Relaxed crystal structures

CeFeB4 (Cmmm), relaxed in r2SCAN:
{"group": "Cmmm", "cell": {"a": 7.311, "b": 9.408, "c": 3.506}, "sites": [["Ce", "4i", 0, 0.3009, 0], ["Fe", "4g", 0.1716, 0, 0], ["B", "4h", 0.3694, 0, 0.5], ["B", "4j", 0, 0.0909, 0.5], ["B", "8q", 0.2214, 0.154, 0.5]]}
